Relaxed crystal structures

SrMgI4 (P2/m), relaxed in HSE06+D3:
{"group": "P2/m", "cell": {"a": 6.713, "b": 4.315, "c": 7.745, "beta": 88.74}, "sites": [["Sr", "1a", 0, 0, 0], ["Mg", "1f", 0, 0.5, 0.5], ["I", "2m", 0.2454, 0, 0.6399], ["I", "2n", 0.2689, 0.5, 0.195]]}

MgI2 (P-3m1), relaxed in HSE06+D3:
{"group": "P-3m1", "cell": {"a": 4.085, "c": 6.696}, "sites": [["Mg", "1a", 0, 0, 0], ["I", "2d", "1/3", "2/3", 0.2481]]}

SrIBr (Pnma), relaxed in HSE06+D3:
{"group": "Pnma", "cell": {"a": 8.315, "b": 4.753, "c": 9.633}, "sites": [["Sr", "4c", 0.2723, 0.25, 0.1277], ["Br", "4c", 0.1447, 0.25, 0.4349], ["I", "4c", 0.0272, 0.25, 0.8328]]}

SrI2 (Pnma), relaxed in HSE06+D3:
{"group": "Pnma", "cell": {"a": 12.158, "b": 4.79, "c": 8.311}, "sites": [["Sr", "4c", 0.1727, 0.25, 0.1307], ["I", "4c", 0.3839, 0.25, 0.8838], ["I", "4c", 0.3937, 0.25, 0.3717]]}

Sr2MgBr6 (R-3), relaxed in HSE06+D3:
{"group": "R-3", "cell": {"a": 7.335, "c": 17.68}, "sites": [["Mg", "3a", 0, 0, 0], ["Sr", "6c", 0, 0, 0.3041], ["Br", "18f", 0.2737, -0.048, 0.0846]]}

Sr2MgBr6 (P-31m), relaxed in HSE06+D3:
{"group": "P-31m", "cell": {"a": 7.377, "c": 6.169}, "sites": [["Mg", "1a", 0, 0, 0], ["Sr", "2c", "1/3", "2/3", 0], ["Br", "6k", 0.2996, 0, 0.2497]]}

SrMg2Br6 (R-3), relaxed in HSE06+D3:
{"group": "R-3", "cell": {"a": 6.949, "c": 18.443}, "sites": [["Sr", "3a", 0, 0, 0], ["Mg", "6c", 0, 0, 0.3341], ["Br", "18f", 0.3708, 0.0019, 0.0829]]}

SrMg2Br6 (C2/m), relaxed in HSE06+D3:
{"group": "C2/m", "cell": {"a": 6.948, "b": 12.055, "c": 6.562, "beta": 110.26}, "sites": [["Sr", "2a", 0, 0, 0], ["Mg", "4g", 0, 0.3332, 0], ["Br", "4i", 0.7114, 0, 0.2507], ["Br", "8j", 0.2659, 0.1847, 0.2466]]}

SrMg2Br6 (P-31m), relaxed in HSE06+D3:
{"group": "P-31m", "cell": {"a": 6.947, "c": 6.247}, "sites": [["Sr", "1a", 0, 0, 0], ["Mg", "2c", "1/3", "2/3", 0], ["Br", "6k", 0.3682, 0, 0.2447]]}

Mg(IO3)2 (P3), relaxed in HSE06+D3:
{"group": "P3", "cell": {"a": 5.551, "c": 4.636}, "sites": [["Mg", "1a", 0, 0, 0], ["I", "1b", "1/3", "2/3", 0.9572], ["I", "1c", "2/3", "1/3", 0.4293], ["O", "3d", 0.2564, 0.3527, 0.7648], ["O", "3d", 0.7299, 0.6417, 0.2375]]}

Sr(IO3)2 (P-3), relaxed in HSE06+D3:
{"group": "P-3", "cell": {"a": 6.072, "c": 4.499}, "sites": [["Sr", "1a", 0, 0, 0], ["I", "2d", "1/3", "2/3", 0.4727], ["O", "6g", 0.307, 0.3944, 0.2765]]}

Mg(IO3)2 (P-3), relaxed in HSE06+D3:
{"group": "P-3", "cell": {"a": 5.678, "c": 4.288}, "sites": [["Mg", "1a", 0, 0, 0], ["I", "2d", "1/3", "2/3", 0.4466], ["O", "6g", 0.2829, 0.3647, 0.245]]}

Sr(IO3)2 (P3), relaxed in HSE06+D3:
{"group": "P3", "cell": {"a": 6.279, "c": 4.284}, "sites": [["Sr", "1a", 0, 0, 0], ["I", "1b", "1/3", "2/3", 0.9134], ["I", "1c", "2/3", "1/3", 0.4178], ["O", "3d", 0.2795, 0.3905, 0.7171], ["O", "3d", 0.7005, 0.5996, 0.2183]]}

Sr(IO3)2 (R-3), relaxed in HSE06+D3:
{"group": "R-3", "cell": {"a": 6.427, "c": 12.365}, "sites": [["Sr", "3a", 0, 0, 0], ["I", "6c", 0, 0, 0.3322], ["O", "18f", 0.3091, 0.4099, 0.9281]]}

Sr3ICl5 (R3m), relaxed in HSE06+D3:
{"group": "R3m", "cell": {"a": 4.763, "c": 41.568}, "sites": [["Sr", "3a", 0, 0, 0], ["Sr", "3a", 0, 0, 0.4321], ["Sr", "3a", 0, 0, 0.8643], ["Cl", "3a", 0, 0, 0.641], ["Cl", "3a", 0, 0, 0.3601], ["Cl", "3a", 0, 0, 0.0743], ["Cl", "3a", 0, 0, 0.7923], ["Cl", "3a", 0, 0, 0.5069], ["I", "3a", 0, 0, 0.2414]]}

Sr3I2Cl4 (R-3m), relaxed in r2SCAN+rVV10:
{"group": "R-3m", "cell": {"a": 4.845, "c": 45.026}, "sites": [["Sr", "3a", 0, 0, 0], ["Sr", "6c", 0, 0, 0.424], ["Cl", "6c", 0, 0, 0.3565], ["Cl", "6c", 0, 0, 0.0676], ["I", "6c", 0, 0, 0.7966]]}

Sr2ICl3 (R3m), relaxed in r2SCAN+rVV10:
{"group": "R3m", "cell": {"a": 4.821, "c": 28.868}, "sites": [["Sr", "3a", 0, 0, 0], ["Sr", "3a", 0, 0, 0.4759], ["Cl", "3a", 0, 0, 0.6334], ["Cl", "3a", 0, 0, 0.3736], ["Cl", "3a", 0, 0, 0.1095], ["I", "3a", 0, 0, 0.873]]}

Sr3I2Cl4 (P-3m1), relaxed in r2SCAN+rVV10:
{"group": "P-3m1", "cell": {"a": 4.853, "c": 14.967}, "sites": [["Sr", "1a", 0, 0, 0], ["Sr", "2d", "1/3", "2/3", 0.2723], ["Cl", "2d", "1/3", "2/3", 0.0695], ["Cl", "2c", 0, 0, 0.2029], ["I", "2d", "1/3", "2/3", 0.6103]]}

Sr2ICl3 (P3m1), relaxed in HSE06+D3:
{"group": "P3m1", "cell": {"a": 4.75, "c": 19.314}, "sites": [["Sr", "1a", 0, 0, 0], ["Sr", "1b", "1/3", "2/3", 0.2135], ["Sr", "1c", "2/3", "1/3", 0.4962], ["Sr", "1a", 0, 0, 0.7098], ["Cl", "1c", "2/3", "1/3", 0.9471], ["Cl", "1b", "1/3", "2/3", 0.0599], ["Cl", "1a", 0, 0, 0.1625], ["Cl", "1b", "1/3", "2/3", 0.4438], ["Cl", "1a", 0, 0, 0.5561], ["Cl", "1c", "2/3", "1/3", 0.6591], ["I", "1c", "2/3", "1/3", 0.3075], ["I", "1b", "1/3", "2/3", 0.8056]]}
